Relaxed crystal structures

Ag3AuSe2 (I4132), relaxed in HSE06:
{"group": "I4_132", "cell": {"a": 10.097}, "sites": [["Ag", "24f", 0.3753, 0, 0.25], ["Au", "8a", 0.125, 0.125, 0.125], ["Se", "16e", 0.2656, 0.2656, 0.2656]]}

Li2AuAlAs2 (I-42d), relaxed in HSE06:
{"group": "I-42d", "cell": {"a": 6.015, "c": 11.854}, "sites": [["Au", "4a", 0, 0, 0], ["Al", "4b", 0, 0, 0.5], ["As", "8d", 0.2798, 0.25, 0.125], ["Li", "8c", 0, 0, 0.2325]]}

Li2AuAlSb2 (I-42d), relaxed in HSE06:
{"group": "I-42d", "cell": {"a": 6.429, "c": 12.651}, "sites": [["Au", "4a", 0, 0, 0], ["Al", "4b", 0, 0, 0.5], ["Sb", "8d", 0.2707, 0.25, 0.125], ["Li", "8c", 0, 0, 0.2328]]}

Li2AuAlAs2 (Pna21), relaxed in HSE06:
{"group": "Pna2_1", "cell": {"a": 7.343, "b": 8.63, "c": 6.839}, "sites": [["Au", "4a", 0.1381, 0.6689, 0], ["Al", "4a", 0.0595, 0.125, -0.0366], ["As", "4a", 0.0561, 0.1166, 0.3274], ["As", "4a", 0.1148, 0.6434, 0.3752], ["Li", "4a", 0.6962, 0.1164, 0.2082], ["Li", "4a", 0.8089, 0.5876, 0.1905]]}

Li3AuZnAlAs3 (C2221), relaxed in HSE06:
{"group": "C222_1", "cell": {"a": 17.802, "b": 6, "c": 5.961}, "sites": [["Li", "4a", 0.0763, 0, 0], ["Zn", "4a", 0.2505, 0, 0], ["Li", "4a", 0.411, 0, 0], ["Al", "4a", 0.5832, 0, 0], ["Li", "4a", 0.7617, 0, 0], ["Au", "4a", 0.9149, 0, 0], ["As", "4b", 0, 0.2726, 0.25], ["As", "8c", 0.1678, 0.7386, 0.2292]]}

Li3AuZnAlAs3 (C2221), relaxed in r2SCAN:
{"group": "C222_1", "cell": {"a": 17.782, "b": 5.995, "c": 5.96}, "sites": [["Li", "4a", 0.0762, 0, 0], ["Zn", "4a", 0.2503, 0, 0], ["Li", "4a", 0.4104, 0, 0], ["Al", "4a", 0.5835, 0, 0], ["Li", "4a", 0.7622, 0, 0], ["Au", "4a", 0.9149, 0, 0], ["As", "4b", 0, 0.2732, 0.25], ["As", "8c", 0.1683, 0.7386, 0.2292]]}

LiMg2AuAs2 (I-42d), relaxed in HSE06:
{"group": "I-42d", "cell": {"a": 6.179, "c": 12.435}, "sites": [["Au", "4a", 0, 0, 0], ["Li", "4b", 0, 0, 0.5], ["As", "8d", 0.2698, 0.25, 0.125], ["Mg", "8c", 0, 0, 0.2378]]}

Li2AuAlSb2 (Pna21), relaxed in HSE06:
{"group": "Pna2_1", "cell": {"a": 7.676, "b": 9.061, "c": 7.286}, "sites": [["Au", "4a", 0.0864, 0.6247, 0], ["Al", "4a", 0.077, 0.1235, -0.0095], ["Sb", "4a", 0.074, 0.1195, 0.3628], ["Sb", "4a", 0.0884, 0.6316, 0.3847], ["Li", "4a", 0.7133, 0.1151, 0.1876], ["Li", "4a", 0.7652, 0.6424, 0.1462]]}

Li3AuCdAlAs3 (C2221), relaxed in HSE06:
{"group": "C222_1", "cell": {"a": 18.126, "b": 6.122, "c": 6.073}, "sites": [["Li", "4a", 0.0735, 0, 0], ["Cd", "4a", 0.2514, 0, 0], ["Li", "4a", 0.4138, 0, 0], ["Al", "4a", 0.5799, 0, 0], ["Li", "4a", 0.7617, 0, 0], ["Au", "4a", 0.9154, 0, 0], ["As", "4b", 0, 0.2725, 0.25], ["As", "8c", 0.1608, 0.7374, 0.2278]]}

Li3AuZnGaAs3 (C2221), relaxed in r2SCAN:
{"group": "C222_1", "cell": {"a": 17.808, "b": 6.003, "c": 5.969}, "sites": [["Li", "4a", 0.0781, 0, 0], ["Zn", "4a", 0.2505, 0, 0], ["Li", "4a", 0.4114, 0, 0], ["Ga", "4a", 0.5833, 0, 0], ["Li", "4a", 0.7612, 0, 0], ["Au", "4a", 0.9151, 0, 0], ["As", "4b", 0, 0.2671, 0.25], ["As", "8c", 0.1688, 0.7396, 0.2314]]}

Li10Au3Zn4GaAl2As10 (C2), relaxed in HSE06:
{"group": "C2", "cell": {"a": 5.984, "b": 29.698, "c": 5.973, "beta": 89.98}, "sites": [["Au", "2a", 0, 0, 0], ["Zn", "2a", 0, 0.2, 0], ["Au", "2a", 0, 0.3984, 0], ["Al", "2a", 0, 0.5999, 0], ["Zn", "2a", 0, 0.7988, 0], ["Li", "2a", 0, 0.0962, 0], ["Li", "2a", 0, 0.3037, 0], ["Li", "2a", 0, 0.4925, 0], ["Li", "2a", 0, 0.7031, 0], ["Li", "2a", 0, 0.9036, 0], ["Au", "2b", 0, 0.101, 0.5], ["Zn", "2b", 0, 0.2997, 0.5], ["Ga", "2b", 0, 0.4995, 0.5], ["Zn", "2b", 0, 0.6999, 0.5], ["Al", "2b", 0, 0.8991, 0.5], ["Li", "2b", 0, 0.0066, 0.5], ["Li", "2b", 0, 0.1953, 0.5], ["Li", "2b", 0, 0.3965, 0.5], ["Li", "2b", 0, 0.6025, 0.5], ["Li", "2b", 0, 0.7963, 0.5], ["As", "4c", 0.2745, 0.0498, 0.2456], ["As", "4c", 0.2457, 0.9493, 0.7245], ["As", "4c", 0.2592, 0.1503, 0.7664], ["As", "4c", 0.233, 0.8489, 0.2575], ["As", "4c", 0.2414, 0.2496, 0.2514]]}

Li10Au3Zn4GaAl2As10 (C222), relaxed in HSE06:
{"group": "C222", "cell": {"a": 5.974, "b": 29.686, "c": 5.985}, "sites": [["Au", "2a", 0, 0, 0], ["Ga", "2c", 0.5, 0, 0.5], ["Al", "4g", 0, 0.2001, 0], ["Zn", "4g", 0, 0.3998, 0], ["Au", "4h", 0, 0.3013, 0.5], ["Zn", "4h", 0, 0.0998, 0.5], ["Li", "4g", 0, 0.0933, 0], ["Li", "4g", 0, 0.3033, 0], ["Li", "2b", 0, 0.5, 0], ["Li", "2d", 0, 0, 0.5], ["Li", "4h", 0, 0.2043, 0.5], ["Li", "4h", 0, 0.3932, 0.5], ["As", "8l", 0.2644, 0.051, 0.2639], ["As", "8l", 0.2298, 0.1493, 0.7622], ["As", "4k", 0.25, 0.25, 0.227]]}
